Relaxed structures: amorphous Zn55Sn24Ga21 oxide

A learned potential made each cell by melting and quenching, and DFT then relaxed it at 0 K.

A cell of the glass, with its volume free (Ga8O55Sn10Zn23), relaxed in r2SCAN+rVV10:
96
Lattice="10.5865 0 0 0 10.5865 0 0 0 10.5865" pbc="T T T"
O 4.882 2.18 0.138
O 2.803 4.966 0.1
O 5.973 5.143 0.14
O 10.446 7.749 0.096
Ga 8.796 6.911 0.403
O 2.505 1.507 0.778
O 10.214 2.632 0.821
Zn 3.095 3.25 0.807
O 0.769 10.262 0.847
Sn 6.231 3.346 0.939
O 4.358 9.488 0.86
Sn 4.326 6.013 0.965
Zn 1.6 8.422 1.124
Zn 4.218 0.718 1.344
Sn 9.566 9.664 1.473
O 8.271 8.196 1.72
O 2.991 7.267 1.786
Zn 0.992 1.404 1.922
O 8.731 5.744 1.864
Sn 9.424 3.93 2.131
O 4.523 4.127 2.052
O 7.47 3.316 2.432
O 8.628 0.329 2.641
Ga 4.226 8.576 2.562
O 5.365 6.787 2.679
O 0.27 8.493 2.801
O 4.991 1.491 3.015
O 2.23 3.132 3.173
Zn 9.791 6.908 3.222
Zn 7.1 7.839 3.196
O 0.054 5.173 3.386
Zn 1.896 5.002 3.526
O 5.819 9.238 3.479
O 0.796 0.662 3.688
O 3.086 9.435 3.69
Ga 3.977 2.872 3.754
O 9.716 2.861 3.771
Ga 5.872 0.332 4.153
Ga 4.794 5.858 4.236
Sn 9.38 0.967 4.343
Zn 6.986 3.257 4.304
Sn 1.274 9.314 4.456
O 3.024 6.045 4.578
O 8.314 7.165 4.59
O 5.167 4.046 4.697
O 7.362 1.346 4.837
Zn 1.467 2.199 4.912
Zn 9.84 4.329 5.156
O 9.808 9.762 5.199
O 3.357 2.156 5.516
O 7.957 4.293 5.548
O 5.766 6.769 5.547
O 0.676 7.544 5.468
O 5.344 0.061 5.939
O 10.395 1.676 5.984
O 0.933 4.196 6.071
Ga 7.412 5.959 6.075
Zn 1.745 6.005 6.182
Sn 9.38 8.084 6.157
Zn 5.735 8.743 6.2
O 1.8 10.129 6.234
Zn 3.491 0.308 6.573
Zn 4.341 3.474 6.599
Zn 6.869 1.155 6.762
O 7.571 8.793 6.893
O 9.026 6.312 6.963
Zn 0.183 0.127 7.17
O 3.386 5.027 7.299
Zn 4.663 6.439 7.34
Zn 0.338 2.923 7.383
O 4.318 8.299 7.464
O 5.805 2.613 7.576
O 6.435 5.5 7.771
O 8.36 0.828 7.951
O 10.036 8.987 7.997
O 9.327 3.474 8.328
Zn 7.314 3.72 8.274
O 0.958 6.304 8.28
Zn 9.788 5.391 8.471
O 3.511 0.358 8.64
O 0.501 1.419 8.758
Sn 7.909 9.595 8.76
Zn 2.487 5.33 8.925
Zn 5.195 1.392 8.997
Ga 0.673 7.998 9.019
O 5.994 10.162 9.059
Ga 6.683 6.323 9.424
Sn 4.262 9.066 9.355
Sn 9.261 1.857 9.665
O 7.598 7.903 9.749
O 2.213 8.778 9.659
Zn 1.862 0.424 9.817
O 8.431 5.519 9.804
O 4.822 7.118 9.839
O 7.468 2.711 10.059
O 8.818 10.54 10.353

A cell of the glass, with its volume free (Ga10O58Sn10Zn23), relaxed in r2SCAN+rVV10:
101
Lattice="10.6957 0 0 0 10.6957 0 0 0 10.6957" pbc="T T T"
O 2.855 2.339 0.033
Ga 1.86 7.089 0.224
O 8.952 0.491 0.318
O 1.736 5.249 0.537
O 6.808 5.677 0.508
Zn 5.107 9.024 0.457
Zn 2.714 0.47 0.572
O 4.547 4.298 0.609
Zn 10.167 9.589 0.614
O 8.623 3.457 0.731
Zn 4.799 6.246 0.923
Zn 7.143 0.284 0.955
Zn 10.472 4.913 0.996
O 0.788 0.385 1.134
Sn 10.089 1.986 1.067
O 0.499 7.984 1.091
Sn 6.565 3.694 1.163
Ga 2.72 3.778 1.212
Zn 8.055 7.09 1.248
O 3.304 7.715 1.238
O 6.489 1.81 1.922
O 6.113 9.552 2.003
O 0.654 3.338 2.052
O 9.429 5.979 2.223
O 8.877 8.796 2.163
O 3.395 0.253 2.44
O 3.469 3.322 2.874
O 4.503 6.135 2.898
Zn 1.59 10.376 2.852
Ga 3.001 7.183 3.032
Sn 10.432 7.717 2.952
O 9.345 1.87 3.098
O 7.169 7.031 3.123
O 6.813 4.061 3.234
Ga 7.359 8.968 3.337
O 1.325 6.497 3.445
Zn 4.76 9.832 3.487
Sn 7.175 1.771 3.84
O 0.323 9.432 3.812
Zn 4.669 4.437 3.904
Sn 8.253 5.51 3.911
O 1.465 1.379 4.047
Sn 3.46 1.642 3.956
Sn 0.205 2.913 4.102
O 3.207 8.692 4.056
O 7.913 10.584 4.178
Zn 9.79 0.076 4.332
O 5.35 0.935 4.296
Zn 5.642 6.886 4.48
O 9.75 4.422 4.647
O 9.669 7.036 4.738
O 5.991 8.75 4.687
O 1.517 4.088 5.239
Sn 0.592 5.892 5.367
O 4.16 2.825 5.523
O 4.664 5.56 5.48
O 3.18 0.283 5.703
O 10.215 1.57 5.708
O 7.348 2.556 5.661
O 7.339 5.814 5.65
Ga 2.662 8.784 5.833
O 2.137 6.889 6.13
Zn 1.25 0.589 6.313
Ga 4.61 1.265 6.495
Zn 3.062 4.028 6.536
O 1.045 9.346 6.5
Zn 5.993 9.136 6.55
Ga 8.658 1.927 6.756
Zn 6.077 4.846 6.758
Zn 8.499 6.562 7.03
Zn 3.764 6.453 7.088
O 4.124 8.405 7.052
O 10.349 5.847 7.195
O 5.845 0.204 7.268
O 7.45 8.21 7.567
O 8.703 0.502 7.912
O 4.442 4.839 7.904
O 9.033 3.307 7.977
O 1.856 3.793 8.09
O 1.414 0.765 8.243
Zn 0.748 8.613 8.195
O 4.069 2.009 8.291
O 7.3 5.426 8.366
Sn 0.025 4.309 8.501
Zn 3.653 8.574 8.933
Sn 8.106 9.54 8.932
Zn 10.326 0.797 8.982
Ga 2.241 2.183 8.995
Zn 5.145 0.56 9.089
O 2.007 7.561 9.164
O 10.106 9.432 9.295
Zn 4.735 3.662 9.376
Ga 8.122 4.057 9.51
Ga 6.735 6.749 9.503
O 0.164 2.549 9.882
O 6.543 3.085 9.878
O 9.689 5.235 9.883
O 5.069 7.427 9.904
O 6.53 10.254 9.954
O 3.82 10.119 10.106
O 7.973 7.919 10.2

A cell of the glass, with its volume free (Ga8O55Sn10Zn23), relaxed in r2SCAN+rVV10:
96
Lattice="10.5883 0 0 0 10.5883 0 0 0 10.5883" pbc="T T T"
O 4.242 2.337 0.03
Ga 9.858 1.277 0.313
O 0.795 0.192 0.495
Sn 2.583 1.157 0.536
Zn 5.847 1.238 0.513
O 9.817 3.169 0.504
O 5.697 4.965 0.621
O 2.897 4.998 0.826
Sn 9.566 6.296 0.837
Sn 1.094 3.999 0.89
Zn 1.171 8.826 0.939
Ga 7.199 3.9 1.086
O 9.945 8.156 1.121
O 6.885 8.443 1.158
O 8.584 0.379 1.311
Zn 6.383 6.64 1.267
O 8.02 5.475 1.736
O 1.682 2.449 2.009
O 3.158 0.103 2.145
O 5.874 0.336 2.148
Zn 3.516 6.277 2.225
O 0.126 5.301 2.275
Zn 9.187 9.384 2.342
O 1.954 7.577 2.549
O 7.395 3.201 2.781
O 5.177 7.041 2.769
Ga 6.124 9.063 2.76
Zn 7.576 1.149 3.032
Zn 0.452 1.41 3.2
O 4.294 2.796 3.171
Zn 2.227 9.414 3.325
O 0.303 10.055 3.31
Ga 4.465 0.817 3.462
Ga 1.175 6.194 3.547
Zn 8.305 4.89 3.648
O 7.785 9.445 3.723
O 2.672 5.131 3.761
O 4.687 9.469 3.966
Zn 5.963 3.201 4.09
O 9.241 1.418 4.207
O 7.603 6.591 4.207
Sn 2.685 3.17 4.295
O 6.076 1.312 4.539
O 0.72 2.973 4.477
Zn 5.753 6.128 4.451
O 2.982 1.161 4.741
Zn 9.484 10.173 4.756
O 0.371 6.497 5.185
O 2.307 8.957 5.239
O 8.97 4.248 5.322
Zn 7.793 8.021 5.461
O 5.885 4.41 5.551
O 4.594 6.794 5.839
Sn 4.416 8.735 5.805
Sn 9.815 2.511 5.857
Zn 6.745 0.384 6.014
O 9.627 8.898 6.113
Zn 2.168 0.289 6.251
O 6.363 9.111 6.317
O 3.054 3.578 6.362
Ga 9.779 5.568 6.384
Sn 0.914 8.062 6.431
O 8.503 1.097 6.758
Zn 4.936 3.201 6.782
O 0.847 1.644 6.922
O 8.128 6.451 6.94
Zn 6.904 4.954 7.183
Zn 3.746 5.773 7.205
O 3.761 9.944 7.262
O 10.556 4.091 7.388
O 5.802 1.674 7.466
O 2.577 7.439 7.553
O 1.069 9.69 7.689
O 10.546 6.812 7.789
Sn 1.691 3.219 7.883
Zn 9.787 10.31 7.909
O 8.053 3.644 8.023
O 5.176 4.68 8.261
Ga 8.815 7.316 8.446
Zn 4.871 0.31 8.541
Sn 7.549 1.809 8.587
O 2.665 4.842 8.683
Ga 2.567 9.146 8.719
O 8.752 9.012 8.966
O 9.385 1.208 9.148
Zn 1.556 6.482 9.122
Zn 9.39 4.218 9.271
O 6.539 0.222 9.512
O 3.33 10.575 9.67
O 1.666 2.659 9.838
O 8.422 6.085 9.769
Sn 4.238 4.271 10.055
O 2.145 8.022 10.121
O 0.314 5.37 10.18
O 7.074 2.621 10.427
Zn 7.741 9.595 10.485

A cell of the glass, with its volume free (Ga10O59Sn10Zn24), relaxed in r2SCAN+rVV10:
103
Lattice="10.6978 0 0 0 10.6978 0 0 0 10.6978" pbc="T T T"
O 4.424 0.242 0.221
O 1.088 8.55 0.153
O 1.298 0.774 0.307
Sn 8.464 1.619 0.362
O 5.513 2.744 0.363
Ga 0.046 6.931 0.415
Zn 3.439 6.324 0.537
O 10.025 5.151 0.584
Ga 6.301 4.348 0.819
O 3.892 8.176 0.926
O 9.46 10.571 0.872
O 6.848 6.11 0.975
O 1.667 3.186 1.123
Zn 3.689 3.172 1.131
Zn 6.241 10.584 1.107
O 9.223 7.671 1.206
O 1.615 6.368 1.341
O 6.885 8.815 1.412
O 4.444 4.946 1.462
O 9.767 2.568 1.572
O 7.305 1.242 1.95
Ga 0.679 1.674 1.873
Ga 3.722 0.274 2
Zn 2.061 8.279 2.021
Zn 0.997 4.749 2.08
Zn 9.152 4.317 2.181
Zn 8.677 9.353 2.246
O 7.248 4.169 2.545
Zn 5.072 8.204 2.479
O 2.255 10.147 2.607
O 3.808 1.985 2.666
Zn 7.484 6.221 2.834
O 5.155 10.143 2.892
Zn 4.307 5.646 3.271
Zn 7.338 2.433 3.436
O 10.397 5.079 3.519
O 3.344 7.378 3.49
O 0.597 1.345 3.617
O 5.852 6.845 3.703
O 0.624 8.132 3.736
O 8.114 10.016 4.016
Ga 6.317 10.425 4.297
Zn 1.943 0.223 4.397
Ga 4.296 2.439 4.389
O 8.327 6.927 4.425
O 4.207 4.251 4.563
O 5.971 1.552 4.754
Sn 10.33 6.738 4.768
Ga 2.203 7.937 4.795
Zn 10.25 2.174 4.958
O 8.377 2.708 5.077
O 3.098 1.527 5.442
Zn 9.331 9.893 5.47
Sn 6.468 7.227 5.585
O 5.729 9.239 5.575
O 1.679 6.395 5.725
O 2.453 9.522 5.721
Zn 8.691 4.405 5.889
Zn 3.551 5.478 5.93
O 0.592 3.395 5.998
O 10.543 0.568 6.17
O 6.895 5.307 6.313
O 10.192 8.351 6.265
Zn 7.088 1.882 6.437
Ga 2.108 2.564 6.579
O 9.839 5.804 6.57
O 4.651 6.984 6.58
Zn 4.173 9.426 6.753
Zn 0.939 4.994 7.089
O 7.504 8.112 7.09
O 8.095 0.347 7.234
O 2.895 4.161 7.187
Zn 1.526 10.159 7.38
O 8.627 3.65 7.799
Sn 9.306 7.442 7.833
Ga 9.849 0.835 7.875
O 5.95 2.7 7.854
O 1.679 1.404 7.979
O 5.194 0.011 8.069
Sn 6.846 4.511 8.157
Sn 6.983 9.75 8.347
O 2.983 9.07 8.381
Zn 4.784 6.962 8.522
O 0.004 10.04 8.635
Zn 3.591 4.489 8.935
O 0.75 4.112 8.988
Zn 1.776 7.718 9.026
O 8.204 6.028 9.06
O 0.063 6.818 9.09
O 5.439 5.188 9.308
O 3.096 6.33 9.318
O 8.552 8.779 9.318
Sn 5.193 1.601 9.438
O 5.901 8.316 9.431
O 9.901 1.912 9.459
Sn 9.522 4.361 9.515
Sn 1.389 2.342 9.736
O 3.39 2.698 9.683
O 7.039 0.572 9.904
Zn 4.037 9.219 10.022
O 7.851 3.545 10.398
Ga 0.134 10.045 10.475
Sn 7.555 7.598 10.649

A cell of the glass, with its volume free (Ga8O57Sn11Zn23), relaxed in r2SCAN+rVV10:
99
Lattice="10.6353 0 0 0 10.6353 0 0 0 10.6353" pbc="T T T"
Zn 9.09 0.449 0.437
O 2.425 6.169 0.419
Zn 1.329 2.288 0.487
O 8.95 4.072 0.473
Sn 8.353 5.959 0.45
Zn 1.191 9.75 0.527
O 4.962 7.5 0.558
O 7.291 1.397 0.666
Ga 4.489 5.783 0.887
O 3.044 10.273 0.984
O 0.253 0.778 1.081
O 0.549 8.105 1.324
O 6.432 5.195 1.447
Zn 6.693 3.117 1.48
Zn 4.273 8.815 1.669
O 8.581 9.72 1.732
O 2.318 2.121 2.117
Zn 7.045 0.141 2.219
Ga 3.791 0.896 2.242
Sn 1.677 6.53 2.237
O 8.524 6.797 2.21
O 5.079 2.329 2.347
O 3.69 5.394 2.534
O 5.242 10.231 2.508
O 0.816 4.722 2.6
Sn 9.738 8.477 2.737
Zn 3.608 3.512 2.784
Zn 0.707 0.994 3.017
O 7.824 3.547 3.009
Zn 9.69 4.021 3.003
O 3.072 7.891 3.021
Sn 7.108 5.583 3.408
O 0.375 7.133 3.791
O 0.527 9.802 3.797
O 10.462 2.415 3.989
Zn 4.231 6.65 4.029
O 3.287 0.381 4.12
O 7.298 0.905 4.054
O 6.099 7.098 4.202
Zn 2.422 9.3 4.167
Zn 1.273 3.845 4.333
Zn 5.283 0.245 4.423
Ga 6.817 2.696 4.408
O 5.814 4.33 4.446
O 8.814 5.446 4.449
O 3.036 3.18 4.634
O 8.906 8.598 4.652
Zn 7.865 10.076 5.314
Sn 0.088 8.174 5.494
Zn 9.554 1.885 5.58
O 3.588 5.726 5.585
O 5.934 9.533 5.603
O 5.384 2.062 5.659
Ga 4.36 4.026 5.669
Zn 3.147 1.485 5.799
O 0.366 4.543 5.905
O 2.149 8.089 5.917
O 7.945 3.153 6.047
Zn 6.377 7.388 6.105
Sn 9.057 5.05 6.349
O 8.797 0.469 6.71
O 0.427 1.863 6.941
O 9.942 6.98 6.942
O 0.426 9.621 6.851
Ga 3.032 6.732 7.015
O 3.421 10.496 6.98
O 7.487 6.047 7.14
Ga 6.472 2.604 7.197
O 2.88 2.907 7.184
O 5.171 4.051 7.412
O 4.75 7.577 7.421
Sn 5.237 9.695 7.448
Sn 1.011 3.671 7.599
O 7.225 8.741 7.606
Ga 2.106 9.342 7.59
O 6.232 0.895 8.034
Sn 10.42 0.38 8.113
O 2.24 5.322 8.12
O 9.738 4.248 8.158
Zn 7.803 10.511 8.35
Sn 8.673 7.606 8.451
Zn 6.307 5.267 8.598
O 2.414 7.826 8.613
O 7.073 3.302 8.935
Sn 3.589 3.71 8.903
O 9.282 9.528 9.16
O 1.495 10.455 9.16
O 9.412 1.534 9.416
O 4.759 9.712 9.361
Ga 8.843 3.271 9.455
Zn 4.255 7.811 9.482
O 1.623 3.267 9.566
Zn 1.214 6.493 9.602
O 7.246 6.708 9.653
Zn 3.349 0.353 9.765
O 9.888 6.665 9.823
Zn 6.044 1.645 9.906
O 4.197 2.076 9.884
O 4.73 5.012 9.855

A cell of the glass, with its volume free (Ga10O59Sn10Zn24), relaxed in r2SCAN+rVV10:
103
Lattice="10.6776 0 0 0 10.6776 0 0 0 10.6776" pbc="T T T"
O 5.034 8.689 0.027
Ga 7.874 4.555 0.398
O 1.478 4.733 0.361
O 10.126 7.743 0.706
O 8.36 2.787 0.784
O 9.224 0.365 0.93
O 0.95 2.099 0.911
Zn 10.599 5.826 1.028
Zn 4.484 0.355 1.081
O 5.893 3.899 1.061
Ga 2.418 3.255 1.212
O 6.46 0.791 1.259
O 6.17 6.642 1.341
O 7.654 8.85 1.485
O 1.413 9.365 1.721
Zn 5.734 8.53 1.832
Sn 4.664 5.388 1.862
O 8.548 5.463 1.851
Zn 1.765 0.524 2.049
Sn 9.952 2.12 1.994
O 3.343 1.665 2.151
Zn 6.555 2.542 2.239
Sn 7.985 10.497 2.496
O 3.168 4.267 2.609
Zn 10.573 8.305 2.575
O 4.415 9.707 2.645
O 0.617 6.507 2.862
Zn 2.705 8.581 2.93
O 10.391 3.745 3.026
Ga 7.372 6.296 2.971
O 3.682 6.881 3.104
O 8.359 1.689 3.255
O 0.458 1.156 3.453
O 5.78 5.337 3.604
O 9.372 9.43 3.657
Ga 10.165 5.414 3.819
O 6.614 7.862 3.756
Zn 3.842 2.398 3.896
O 5.986 2.586 4.06
Zn 2.373 5.404 4.16
O 6.88 10.511 4.216
Ga 5.021 10.224 4.315
O 8.615 6.169 4.424
O 1.773 9.036 4.615
Zn 0.258 2.823 4.712
Sn 4.965 7.083 4.733
Zn 0.285 10.309 4.658
Zn 7.964 8.825 4.916
O 4.066 0.877 5.092
O 0.731 4.856 5.139
Sn 7.432 1.706 5.237
O 3.541 3.863 5.262
Zn 5.56 4.149 5.311
O 4.769 8.882 5.528
O 9.237 2.399 5.858
O 3.211 6.604 5.855
O 5.967 5.969 6.113
Zn 7.881 6.379 6.225
Ga 2.001 8.054 6.181
O 1.239 2.267 6.291
O 10.293 10.461 6.478
Zn 3.447 10.609 6.582
O 6.427 2.976 6.659
O 0.374 7.405 6.723
O 8.063 8.3 6.744
O 6.974 0.495 6.76
Zn 0.194 5.516 6.903
Sn 2.714 3.461 7.045
O 8.948 5.158 7.287
Sn 10.334 1.51 7.403
Zn 4.481 6.078 7.431
Zn 9.951 8.799 7.442
O 2.507 9.282 7.507
Ga 5.598 1.413 7.703
O 3.612 1.741 7.744
Zn 6.693 9.347 7.704
Zn 7.789 3.641 7.893
O 4.249 4.334 8.11
O 1.5 4.691 8.142
O 4.99 10.284 8.076
O 5.097 7.545 8.41
O 8.892 2.165 8.704
O 0.966 1.95 8.916
Zn 8.656 6.042 8.939
Sn 3.782 8.996 9.139
O 10.279 9.364 9.26
Ga 2.701 1.501 9.418
O 6.068 2.154 9.369
O 7.57 10.173 9.41
O 6.888 4.765 9.452
O 7.63 7.434 9.615
Zn 0.383 3.674 9.697
Zn 2.484 5.756 9.698
Ga 5.119 3.852 9.815
O 2.383 7.669 9.754
Ga 5.815 7.041 10.109
Sn 7.724 1.286 10.209
O 9.606 4.894 10.16
O 3.129 10.639 10.288
O 3.485 2.901 10.361
O 4.354 5.622 10.487
Zn 1.008 8.732 10.518
Sn 8.737 8.888 10.452
